Relaxed structures: Pnma Cr3C2(001) on P63/mmc Mg(0001)

4 cells of Cr3C2(001) on 7 of Mg(0001), with [010] along [1-100]; the film is strained by +1.2% and −2.5% in the plane and +0.7% along its normal. The learned potential PET-MAD placed the film on the substrate, for up to three pairs of terminations. DFT then relaxed up to 6 Å on each side of the interface, with the rest of the substrate held and the rest of the film rigid, and the same atoms of each slab alone.

The interface (32 C, 48 Cr and 35 Mg atoms), relaxed in r2SCAN+rVV10:
115
Lattice="0 5.4417 0 -10.9962 -2.7208 0 0 0 35.84" pbc="T T F"
Mg -9.425 -1.814 6.74
Mg -7.854 0.907 6.74
Mg -4.713 0.907 6.74
Mg -1.571 0.907 6.74
Mg -6.283 3.628 6.74
Mg -3.142 3.628 6.74
Mg 0 3.628 6.74
Mg -10.995 -0.908 9.356
Mg -7.853 -0.908 9.356
Mg -4.711 -0.908 9.356
Mg -9.424 1.813 9.356
Mg -6.282 1.813 9.356
Mg -3.14 1.813 9.356
Mg -1.57 4.534 9.356
Mg -9.425 -1.814 11.953
Mg -7.854 0.907 11.953
Mg -4.713 0.907 11.953
Mg -1.571 0.907 11.953
Mg -6.284 3.628 11.953
Mg -3.142 3.628 11.953
Mg 0 3.628 11.953
Mg -7.825 -0.918 14.463
Mg -9.461 1.796 14.506
Mg -6.305 1.819 14.523
Mg -3.184 1.795 14.493
Mg -1.565 4.509 14.488
Mg -4.698 -0.901 14.557
Mg -0.01 1.814 14.558
Mg -9.248 -1.815 17.025
Mg -7.961 0.847 17.007
Mg -1.693 0.79 17.01
Mg -6.19 3.527 17.123
Mg -3.036 3.563 17.055
Mg -4.996 0.836 17.293
Mg -0.045 3.562 17.308
Cr -7.201 -0.635 19.349
Cr -7.162 2.056 19.352
Cr -1.632 2.079 19.39
Cr -1.639 4.777 19.384
Cr -9.34 -2.06 19.632
Cr -9.274 0.684 19.552
Cr -3.674 0.677 19.576
Cr -3.8 3.393 19.586
C -5.764 0.695 19.712
C -5.899 3.425 19.842
C -0.315 3.418 19.851
C -0.404 0.694 19.956
C -8.695 -0.674 20.868
C -3.188 -0.684 20.877
C -8.685 2.034 20.877
C -3.185 2.047 20.877
Cr -5.181 -0.666 21.075
Cr -5.179 2.044 21.083
Cr -10.671 -0.667 21.158
Cr -10.673 2.04 21.166
Cr -7.305 0.691 21.436
Cr -7.322 3.413 21.434
Cr -1.823 0.688 21.509
Cr -1.831 3.41 21.478
C -5.047 0.687 22.622
C -5.04 3.407 22.628
C -10.494 -2.034 22.71
C -10.496 0.686 22.707
Cr -8.93 -0.671 22.925
Cr -3.489 -0.677 22.922
Cr -8.931 2.044 22.928
Cr -3.486 2.048 22.924
Cr -6.22 -0.674 23.452
Cr -6.222 2.049 23.451
Cr -0.754 2.048 23.453
Cr -0.756 4.766 23.453
C -7.76 0.686 23.749
C -2.297 0.686 23.736
C -7.763 3.408 23.747
C -2.294 3.407 23.736
Cr -10.083 -2.033 24.889
Cr -10.083 0.688 24.889
Cr -4.585 0.688 24.889
Cr -4.585 3.409 24.889
Cr -7.981 -0.674 25.272
Cr -7.981 2.046 25.272
Cr -2.483 2.046 25.272
Cr -2.483 4.767 25.272
C -5.945 -0.673 25.483
C -5.945 2.048 25.483
C -0.447 2.048 25.483
C -0.447 4.769 25.483
C -8.515 -2.036 26.646
C -8.515 0.685 26.646
C -3.017 0.685 26.646
C -3.017 3.405 26.646
Cr -6.506 0.685 26.868
Cr -1.008 0.685 26.868
Cr -6.506 3.406 26.868
Cr -1.008 3.406 26.868
Cr -9.927 -0.672 27.068
Cr -4.429 -0.672 27.068
Cr -9.927 2.049 27.068
Cr -4.429 2.049 27.068
C -6.832 -0.675 28.455
C -6.832 2.046 28.455
C -1.334 2.046 28.455
C -1.334 4.766 28.455
Cr -8.332 -2.037 28.63
Cr -8.332 0.684 28.63
Cr -2.834 0.684 28.63
Cr -2.834 3.405 28.63
Cr -10.961 -2.036 28.998
Cr -10.961 0.684 28.998
Cr -5.463 0.685 28.998
Cr -5.463 3.405 28.998
C -9.593 -0.676 29.17
C -4.095 -0.676 29.17
C -9.593 2.045 29.17
C -4.095 2.045 29.17

The strained slab of Pnma Cr3C2(001) alone (32 C and 48 Cr atoms), relaxed in r2SCAN+rVV10:
80
Lattice="0 5.4417 0 -10.9962 -2.7208 0 0 0 23.04" pbc="T T F"
Cr -7.187 -0.695 6.648
Cr -7.187 2.025 6.648
Cr -1.689 2.025 6.648
Cr -1.689 4.746 6.648
Cr -9.263 -2.056 6.819
Cr -9.263 0.665 6.819
Cr -3.765 0.665 6.819
Cr -3.765 3.385 6.819
C -5.824 0.664 7.032
C -0.327 0.665 7.032
C -5.825 3.385 7.032
C -0.327 3.385 7.033
C -8.7 -0.696 8.099
C -3.202 -0.695 8.099
C -8.7 2.025 8.099
C -3.202 2.025 8.099
Cr -10.685 -0.697 8.352
Cr -5.187 -0.697 8.352
Cr -10.685 2.024 8.352
Cr -5.187 2.024 8.352
Cr -7.312 0.665 8.669
Cr -1.814 0.665 8.669
Cr -7.312 3.386 8.669
Cr -1.814 3.386 8.669
C -10.508 -2.057 9.883
C -10.508 0.664 9.883
C -5.009 0.664 9.884
C -5.009 3.385 9.884
Cr -8.94 -0.697 10.15
Cr -3.441 -0.697 10.15
Cr -8.94 2.024 10.15
Cr -3.441 2.024 10.15
Cr -6.21 -0.696 10.69
Cr -6.21 2.025 10.691
Cr -0.712 2.025 10.691
Cr -0.712 4.745 10.69
C -7.758 0.664 10.968
C -2.26 0.663 10.968
C -7.758 3.384 10.968
C -2.26 3.384 10.968
Cr -10.072 -2.056 12.118
Cr -10.072 0.665 12.118
Cr -4.574 0.665 12.118
Cr -4.574 3.386 12.118
Cr -7.971 -0.697 12.5
Cr -7.971 2.023 12.5
Cr -2.473 2.023 12.5
Cr -2.473 4.744 12.5
C -5.935 -0.696 12.711
C -5.935 2.025 12.711
C -0.437 2.025 12.711
C -0.437 4.746 12.711
C -8.505 -2.059 13.874
C -8.505 0.662 13.874
C -3.007 0.662 13.874
C -3.007 3.382 13.874
Cr -6.496 0.662 14.096
Cr -0.997 0.662 14.096
Cr -6.496 3.383 14.096
Cr -0.997 3.383 14.096
Cr -9.917 -0.695 14.297
Cr -4.419 -0.695 14.297
Cr -9.917 2.026 14.297
Cr -4.419 2.026 14.297
C -6.822 -0.698 15.683
C -6.822 2.023 15.683
C -1.324 2.023 15.683
C -1.324 4.743 15.683
Cr -8.322 -2.06 15.858
Cr -8.322 0.661 15.858
Cr -2.824 0.661 15.858
Cr -2.824 3.382 15.858
Cr -10.951 -2.059 16.226
Cr -10.951 0.661 16.226
Cr -5.453 0.662 16.226
Cr -5.453 3.382 16.226
C -9.583 -0.699 16.399
C -4.085 -0.699 16.399
C -9.583 2.022 16.399
C -4.085 2.022 16.399

The interface (32 C, 48 Cr and 35 Mg atoms), relaxed in r2SCAN+rVV10:
115
Lattice="0 5.4417 0 -10.9962 -2.7208 0 0 0 35.84" pbc="T T F"
Mg -9.425 -1.814 6.831
Mg -7.854 0.907 6.831
Mg -4.713 0.907 6.831
Mg -1.571 0.907 6.831
Mg -6.283 3.628 6.831
Mg -3.142 3.628 6.831
Mg 0 3.628 6.831
Mg -10.995 -0.908 9.447
Mg -7.853 -0.908 9.447
Mg -4.711 -0.908 9.447
Mg -9.424 1.813 9.447
Mg -6.282 1.813 9.447
Mg -3.14 1.813 9.447
Mg -1.57 4.534 9.447
Mg -9.425 -1.814 12.044
Mg -7.854 0.907 12.044
Mg -4.713 0.907 12.044
Mg -1.571 0.907 12.044
Mg -6.284 3.628 12.044
Mg -3.142 3.628 12.044
Mg 0 3.628 12.044
Mg -10.995 -0.903 14.592
Mg -7.898 -0.899 14.613
Mg -4.687 -0.872 14.614
Mg -6.269 1.791 14.578
Mg -3.189 1.837 14.631
Mg -9.407 1.858 14.648
Mg -1.549 4.512 14.589
Mg -1.64 0.847 17.045
Mg -6.275 3.563 16.995
Mg -10.847 0.842 17.169
Mg -7.79 0.852 17.191
Mg -3.068 3.574 17.248
Mg -9.637 -1.876 17.448
Mg -4.728 0.846 17.435
C -7.702 -1.895 19.179
C -2.179 0.827 19.295
Cr -0.798 2.18 19.343
C -2.177 3.545 19.331
Cr -0.806 4.912 19.343
Cr -6.31 -0.54 19.362
C -7.662 0.826 19.395
Cr -6.311 2.191 19.359
Cr -8.97 -0.529 19.774
Cr -3.475 -0.527 19.771
Cr -8.975 2.179 19.768
Cr -3.476 2.179 19.765
C -10.463 0.828 20.048
C -4.958 0.826 20.02
C -10.475 -1.895 20.06
C -4.996 3.549 20.087
Cr -7.367 3.546 21.34
Cr -7.363 0.827 21.379
Cr -1.862 0.827 21.353
Cr -1.867 3.547 21.358
Cr -10.762 -0.536 21.565
Cr -5.263 -0.534 21.57
Cr -10.763 2.189 21.565
Cr -5.262 2.188 21.569
C -8.734 -0.538 21.822
C -3.234 -0.533 21.821
C -8.735 2.191 21.822
C -3.234 2.186 21.821
C -5.831 3.547 22.949
C -0.331 3.547 22.948
C -5.829 0.826 22.952
C -0.332 0.826 22.95
Cr -9.304 -1.894 23.175
Cr -9.3 0.826 23.177
Cr -3.802 0.827 23.176
Cr -3.803 3.547 23.177
Cr -7.2 -0.537 23.506
Cr -7.2 2.188 23.506
Cr -1.701 2.186 23.504
Cr -1.702 4.907 23.504
C -9.516 -0.533 24.702
C -4.018 -0.533 24.702
C -9.516 2.187 24.702
C -4.018 2.187 24.702
Cr -5.581 0.827 24.976
Cr -0.083 0.827 24.976
Cr -5.581 3.548 24.976
Cr -0.083 3.548 24.976
Cr -8.317 -1.895 25.509
Cr -8.317 0.825 25.509
Cr -2.819 0.826 25.509
Cr -2.819 3.546 25.509
C -6.765 -0.535 25.782
C -6.765 2.186 25.782
C -1.267 2.186 25.782
C -1.267 4.907 25.782
Cr -9.993 -0.531 26.967
Cr -4.495 -0.531 26.967
Cr -9.993 2.19 26.967
Cr -4.495 2.19 26.967
Cr -6.605 0.826 27.351
Cr -1.107 0.826 27.351
Cr -6.605 3.547 27.351
Cr -1.107 3.547 27.351
C -8.593 -1.896 27.554
C -8.593 0.825 27.554
C -3.095 0.825 27.554
C -3.095 3.546 27.554
C -5.958 -0.535 28.607
C -5.958 2.185 28.607
C -0.46 2.185 28.607
C -0.46 4.906 28.607
Cr -8.054 -0.536 28.859
Cr -2.556 -0.536 28.859
Cr -8.054 2.184 28.859
Cr -2.556 2.184 28.859
Cr -10.102 -1.896 29.02
Cr -10.102 0.825 29.02
Cr -4.603 0.825 29.02
Cr -4.603 3.546 29.02

The strained slab of Pnma Cr3C2(001) alone (32 C and 48 Cr atoms), relaxed in r2SCAN+rVV10:
80
Lattice="0 5.4417 0 -10.9962 -2.7208 0 0 0 23.04" pbc="T T F"
C -7.611 0.833 6.668
C -2.113 0.833 6.668
C -7.611 3.554 6.668
C -2.113 3.554 6.668
Cr -6.261 -0.528 6.82
Cr -6.261 2.193 6.82
Cr -0.763 2.193 6.82
Cr -0.763 4.914 6.82
Cr -8.887 -0.528 7.171
Cr -3.389 -0.528 7.171
Cr -8.887 2.193 7.171
Cr -3.389 2.193 7.171
C -10.379 -1.889 7.386
C -10.379 0.832 7.386
C -4.88 0.832 7.386
C -4.88 3.553 7.386
Cr -7.311 0.833 8.751
Cr -1.813 0.833 8.751
Cr -7.311 3.554 8.751
Cr -1.813 3.554 8.751
Cr -10.722 -0.528 8.943
Cr -5.224 -0.529 8.943
Cr -10.722 2.192 8.943
Cr -5.224 2.192 8.943
C -8.701 -0.528 9.187
C -3.203 -0.528 9.187
C -8.701 2.193 9.187
C -3.203 2.193 9.187
C -5.776 0.832 10.324
C -0.278 0.832 10.324
C -5.776 3.553 10.324
C -0.278 3.553 10.324
Cr -9.242 -1.889 10.551
Cr -9.242 0.832 10.551
Cr -3.744 0.832 10.551
Cr -3.744 3.553 10.551
Cr -7.142 -0.528 10.9
Cr -7.142 2.192 10.9
Cr -1.644 2.192 10.9
Cr -1.644 4.913 10.9
C -9.452 -0.528 12.078
C -3.954 -0.528 12.078
C -9.452 2.193 12.078
C -3.954 2.193 12.078
Cr -5.517 0.833 12.353
Cr -0.019 0.833 12.353
Cr -5.517 3.554 12.353
Cr -0.019 3.554 12.353
Cr -8.253 -1.89 12.886
Cr -8.253 0.831 12.886
Cr -2.755 0.831 12.886
Cr -2.755 3.552 12.886
C -6.702 -0.529 13.159
C -6.702 2.192 13.159
C -1.204 2.192 13.159
C -1.204 4.913 13.159
Cr -9.929 -0.525 14.343
Cr -4.431 -0.525 14.343
Cr -9.929 2.196 14.343
Cr -4.431 2.196 14.343
Cr -6.541 0.832 14.727
Cr -1.043 0.832 14.727
Cr -6.541 3.553 14.727
Cr -1.043 3.553 14.727
C -8.53 -1.89 14.931
C -8.53 0.831 14.931
C -3.032 0.831 14.931
C -3.032 3.552 14.931
C -5.894 -0.53 15.984
C -5.894 2.191 15.984
C -0.396 2.191 15.984
C -0.396 4.912 15.984
Cr -7.99 -0.531 16.236
Cr -2.492 -0.531 16.236
Cr -7.99 2.19 16.236
Cr -2.492 2.19 16.236
Cr -10.038 -1.89 16.397
Cr -10.038 0.831 16.397
Cr -4.54 0.831 16.397
Cr -4.54 3.551 16.397
